Crystal record: AgAl2O3Br (Cm)

This crystal was built from AgGa2S3I (Cm; itself a constructed crystal) by replacing Ga by Al, then replacing S by O, then replacing I by Br.

The geometry is from r2SCAN (our DFT code, 500 eV cutoff) under symmetry constraints. Values from the hybrid HSE06 (our DFT code), PBEsol (our DFT code) and the machine-learned potential SevenNet-0 follow a separate relaxation.

Computing times, on virtual CPUs of a shared AMD EPYC server
Method | k-points | One run
r2SCAN (our DFT code) | 11×11×6 | 2.2 min on 1 CPU
PBEsol (our DFT code) | 11×11×6 | 80 s on 1 CPU
r2SCAN+D3(BJ) (VASP) | 11×11×6 | not given
MGGAC (VASP) | 11×11×6 | not given
HSE12 (our DFT code) | 10×10×6 | 2.1 min on 6 CPUs
HSE06 (our DFT code) | 10×10×6 | 89 s on 6 CPUs
SevenNet-0 | n/a | under 1 s on 1 CPU
One run is the wall time to compute the 7-atom cell from scratch, at fixed geometry with those k-points, plus any analysis of its bands, orbitals and charges, which differs between methods.

The formation energy's elemental references include the Br2 molecule.

The crystal is monoclinic (Cm). Its primitive cell in POSCAR format:
AgAl2O3Br
1.0
5.337 -1.5715 0.0105
5.337 1.5715 0.0105
-0.947 0 6.2943
O Al Ag Br
3 2 1 1
Direct
0.5847 0.5847 0.3233
0.3194 0.3194 0.3946
0.9968 0.9968 0.6455
0.7446 0.7446 0.3136
0.4865 0.4865 0.5233
0.0164 0.0164 0.0162
0.7576 0.7576 0.9439

Ag has 1 Br at 2.73 and 3 O at 2.34 to 2.53 Å.

Property | r2SCAN | HSE06 | PBEsol | SevenNet-0
Band gap (eV) | 1.26 | 1.95 | 0.67 | n/a
Formation energy (eV/atom) | −2.211 | −2.095 | −2.008 | −2.045
Volume per atom (Å³) | 15.09 | 15.35 | 14.87 | 15.61
Bulk modulus (GPa) | n/a | 64 | 70 | n/a
Harmonic-mean electron mass (m_e) | 0.352 | 0.361 | 0.305 | n/a
Shear modulus (GPa) | n/a | 22 | 23 | n/a
Debye temperature from elasticity (K) | n/a | 298 | 305 | n/a
Highest TO phonon at Γ (cm⁻¹) | 887 | 895 | 859 | 854

In r2SCAN the gap is direct; the valence edge is mainly Br p.

At 0 K, r2SCAN finds no imaginary vibration at the zone centre, though SevenNet-0 finds a vibration that is very soft or unstable.